Relaxed point defects in LaAs2MgAg (P3m1)

Each is one defect in a periodic cell, named by the atoms that it adds and removes. Nearby atoms may have rearranged, and its site needn't be the most stable one. Unless it was free, the lattice is the bulk crystal's, which may come from another functional.

One interstitial H atom (Ag10As20HLa10Mg10, charge +1), loosely relaxed in r2SCAN+rVV10:
51
Lattice="6.5624 -3.7888 7.1165 8.7499 0 -7.1165 4.3749 7.5776 7.1165" pbc="T T T"
La 8.739 -0.013 -7.002
Mg 10.938 -1.36 -2.715
Mg 8.659 2.587 -2.709
As 10.938 1.274 -1.872
As 13.134 -2.522 -1.722
As 6.552 1.265 -1.727
H 10.934 1.27 -0.263
La 4.394 -0.016 0.107
La 6.561 3.796 0.135
La 8.701 -0.034 0.155
La 13.18 -0.029 0.152
La 10.934 3.848 0.156
As 10.944 -1.264 1.736
As 8.752 2.52 1.734
As 13.131 2.522 1.734
As 6.562 -1.278 1.754
As 15.322 -1.265 1.779
As 4.387 2.527 1.768
As 10.937 6.318 1.758
Ag 2.205 1.256 2.322
Ag 8.758 -2.528 2.617
Ag 13.124 -2.534 2.619
Ag 6.571 1.25 2.612
Ag 10.944 1.26 2.569
Ag 15.324 1.276 2.614
Ag 8.748 5.046 2.613
Ag 13.117 5.049 2.618
Mg 6.573 -1.263 4.398
Mg 10.93 -1.257 4.39
Mg 8.757 2.532 4.386
Mg 13.12 2.529 4.389
Mg 17.499 2.533 4.396
Mg 4.468 2.585 4.399
Mg 6.566 6.327 4.398
Mg 10.933 6.312 4.4
As 8.751 -2.517 5.387
As 6.573 1.266 5.387
As 10.939 1.264 5.365
As 15.308 1.284 5.39
As 4.375 5.068 5.393
As 8.747 5.052 5.381
As 13.114 5.05 5.387
La 8.764 0.03 7.224
La 6.574 3.793 7.25
La 10.938 3.776 7.243
La 15.304 3.789 7.258
As 8.753 2.527 8.868
As 13.125 2.522 8.871
As 6.569 6.301 8.886
Ag 10.934 1.274 9.731
Ag 8.766 5.042 9.734

One interstitial H atom (Ag10As20HLa10Mg10, charge -1), loosely relaxed in r2SCAN+rVV10:
51
Lattice="6.5624 -3.7888 7.1165 8.7499 0 -7.1165 4.3749 7.5776 7.1165" pbc="T T T"
La 8.727 0.009 -7.016
Mg 10.901 -1.289 -2.756
Mg 8.694 2.529 -2.746
As 10.808 1.202 -1.825
As 13.097 -2.474 -1.743
As 6.524 1.258 -1.746
H 13.098 2.521 -0.663
La 4.353 -0.01 0.125
La 8.737 -0.003 0.118
La 13.117 0.194 0.094
La 11.101 3.693 0.086
La 6.566 3.758 0.144
As 6.548 -1.281 1.733
As 10.954 -1.254 1.727
As 15.275 -1.252 1.706
As 8.779 2.522 1.722
As 10.936 6.286 1.723
As 4.369 2.507 1.794
As 13.127 2.517 2.039
Ag 8.755 -2.527 2.587
Ag 13.125 -2.539 2.583
Ag 2.154 1.244 2.55
Ag 10.901 1.231 2.636
Ag 6.579 1.251 2.568
Ag 8.757 5.036 2.601
Ag 13.116 5.095 2.629
Ag 15.352 1.227 2.651
Mg 6.56 -1.291 4.379
Mg 10.928 -1.257 4.383
Mg 8.779 2.529 4.38
Mg 17.462 2.576 4.376
Mg 6.578 6.331 4.375
Mg 10.915 6.301 4.384
Mg 4.353 2.518 4.485
Mg 13.147 2.501 4.568
As 6.657 1.205 5.307
As 4.356 5.177 5.3
As 8.755 -2.527 5.366
As 10.93 1.248 5.424
As 15.353 1.232 5.445
As 8.722 5.042 5.381
As 13.109 5.055 5.413
La 8.75 -0.009 7.244
La 6.378 3.675 7.187
La 10.9 3.782 7.245
La 15.326 3.793 7.246
As 8.712 2.527 8.832
As 13.127 2.517 8.839
As 6.537 6.277 8.811
Ag 10.925 1.261 9.684
Ag 8.723 5.041 9.703

One interstitial H atom (Ag19As38HLa19Mg19, atomic moments summing to 0.6 μB), relaxed in r2SCAN+rVV10:
96
Lattice="10.9374 -3.7888 -7.1165 -2.1875 11.3664 -7.1165 2.1875 3.7888 14.233" pbc="T T T"
La 8.74 7.563 -14.119
Ag 8.748 5.043 -11.63
Mg 8.747 2.529 -9.845
Mg 6.565 6.315 -9.838
As 8.749 5.056 -8.861
As 2.187 8.833 -8.858
As 6.563 8.84 -8.858
La 8.745 -0.005 -6.997
La 6.569 3.787 -6.991
La 4.383 7.567 -6.986
La 8.82 7.606 -6.978
As 10.936 -1.267 -5.387
As 4.386 2.53 -5.376
As 8.75 2.513 -5.377
As 2.191 6.308 -5.372
As 6.584 6.32 -5.383
As -0.004 10.093 -5.392
As 4.365 10.099 -5.372
As 8.702 10.123 -5.339
Ag 8.752 -2.535 -4.51
Ag 6.566 1.254 -4.51
Ag 10.94 1.256 -4.511
Ag 8.741 5.025 -4.503
Ag 4.391 5.053 -4.514
Ag 2.183 8.832 -4.512
Ag 6.538 8.83 -4.501
Mg 6.565 -1.268 -2.725
Mg 10.902 -1.246 -2.744
Mg 4.373 2.526 -2.73
Mg 8.751 2.519 -2.726
Mg 2.186 6.317 -2.727
Mg 6.562 6.314 -2.733
Mg -0.005 10.066 -2.749
Mg 4.36 10.107 -2.72
Mg 8.733 10.102 -2.711
As 6.556 1.262 -1.751
As -0.007 5.047 -1.753
As 4.373 5.052 -1.752
As 2.181 1.262 -1.746
As 10.932 1.255 -1.741
As 8.741 5.047 -1.741
As 2.175 8.846 -1.743
As 6.549 8.839 -1.738
La 4.383 -0.01 0.114
La 8.743 -0.005 0.128
La 2.193 3.791 0.108
La 6.569 3.787 0.121
La 10.94 3.772 0.131
La 0.002 7.569 0.124
La 4.369 7.575 0.13
La 8.747 7.567 0.133
La 2.122 11.396 0.143
La 6.556 11.361 0.131
H 0.006 12.621 0.335
As 4.377 2.522 1.731
As 8.743 2.526 1.744
As 2.189 6.3 1.743
As 6.558 6.314 1.745
As 10.941 6.307 1.742
As 4.358 10.108 1.738
As 8.746 10.098 1.744
As 0.001 10.047 1.78
Ag 2.189 1.253 2.511
Ag 6.563 1.254 2.61
Ag 10.93 1.274 2.609
Ag 4.378 5.043 2.605
Ag 8.75 5.048 2.605
Ag 2.203 8.813 2.615
Ag 6.553 8.841 2.607
Ag 0.001 12.62 2.601
Ag 4.396 12.618 2.616
Mg 4.402 2.541 4.371
Mg 8.738 2.523 4.391
Mg 2.185 6.298 4.396
Mg 6.555 6.313 4.393
Mg -0.003 10.086 4.407
Mg 4.372 10.097 4.387
Mg 2.194 13.891 4.406
As 2.18 1.262 5.233
As 6.549 1.264 5.378
As 10.927 1.262 5.371
As 4.367 5.042 5.375
As 8.745 5.053 5.365
As 2.185 8.828 5.375
As 6.56 8.84 5.369
As -0.007 12.622 5.352
La 6.572 3.792 7.244
La 4.379 7.563 7.247
La 2.194 11.349 7.24
La 2.189 3.704 7.259
As 4.421 2.546 8.895
As 8.757 2.522 8.86
As 2.19 6.29 8.852
Ag 4.386 5.062 9.727
Ag 2.193 8.823 9.719
Mg 2.182 6.307 11.499
